Relaxed point defects in TaBO4 (I41/amd)

Each is one defect in a periodic cell, named by the atoms that it adds and removes. Nearby atoms may have rearranged, and its site needn't be the most stable one. Unless it was free, the lattice is the bulk crystal's, which may come from another functional.

One Ta vacancy (B16O64Ta15, net moment 1 μB), relaxed in r2SCAN:
95
Lattice="6.223 -6.223 5.4816 6.223 6.223 5.4816 -6.223 6.223 5.4816" pbc="T T T"
O 0 0.419 1.113
B 0 1.496 2.094
O -1.115 1.522 3.021
O 1.115 1.522 3.021
Ta 3.116 1.551 3.43
O 3.087 -2.687 3.824
O 3.109 -0.456 3.828
O -3.097 3.546 3.83
O 3.097 3.546 3.83
O 0 3.548 4.395
B 3.103 -1.577 4.826
Ta 0 1.548 4.808
B -3.105 4.662 4.775
B 3.104 4.662 4.775
O 2.007 1.552 5.206
O 4.243 1.569 5.217
O 1.94 -1.565 5.734
O -4.23 4.654 5.747
O 4.229 4.654 5.747
O 4.153 -1.595 5.757
O -2.002 4.663 5.762
O 2.001 4.663 5.762
O 6.223 -0.144 5.856
Ta 0 4.656 6.139
B 3.116 1.558 6.17
Ta 6.223 4.721 6.153
O 0 0.445 6.561
O 6.223 2.616 6.603
O 0 2.658 6.586
O 0 6.646 6.607
O 6.223 -3.564 6.679
O 3.115 0.461 7.126
O 3.11 2.667 7.126
O -3.106 6.647 7.129
O 3.106 6.647 7.129
Ta 3.185 -1.562 7.448
B 0 1.525 7.53
Ta -3.128 4.656 7.545
Ta 3.127 4.656 7.545
B 0 7.765 7.548
B 6.223 1.925 7.776
O 5.12 4.646 7.938
O 7.326 4.646 7.938
O -1.105 4.616 7.96
O 1.104 4.616 7.96
O 5.083 -1.508 8.065
O 7.362 -1.508 8.065
O -1.116 1.513 8.484
O 1.115 1.513 8.484
O 5.116 1.576 8.492
O 7.329 1.576 8.492
O -1.108 7.771 8.501
O 1.107 7.771 8.501
B 0 4.269 8.75
B 6.223 -1.541 8.887
Ta 3.07 1.542 8.908
Ta 9.375 1.542 8.908
B 6.223 4.661 8.922
Ta 3.107 7.774 8.912
O 3.119 -0.435 9.323
O 9.326 -0.435 9.323
O 3.136 3.536 9.306
O 3.113 5.767 9.31
O 0 3.431 9.773
O 6.223 -0.427 9.902
O 6.223 3.531 9.861
O 6.223 5.774 9.857
O 0 9.826 9.86
O 0 5.912 10.041
Ta 0 7.907 10.243
Ta 6.223 1.54 10.341
Ta 0 1.6 10.283
B 3.119 4.646 10.308
O 4.215 1.539 10.688
O 8.23 1.539 10.688
O 1.981 1.558 10.721
O 10.465 1.558 10.721
O 1.98 7.792 10.699
O 4.216 7.775 10.688
O 2.07 4.628 11.239
O 4.282 4.658 11.216
B 3.116 1.543 11.66
B 9.329 1.543 11.66
Ta 6.223 4.663 11.669
B 3.106 7.781 11.652
O 6.223 2.644 12.073
O 3.136 2.634 12.621
O 9.309 2.634 12.621
O 3.108 6.684 12.607
O 3.113 8.89 12.608
Ta 3.037 4.661 12.93
O 5.104 4.687 13.423
O 7.342 4.687 13.423
B 6.223 4.725 14.355
O 6.223 5.811 15.348
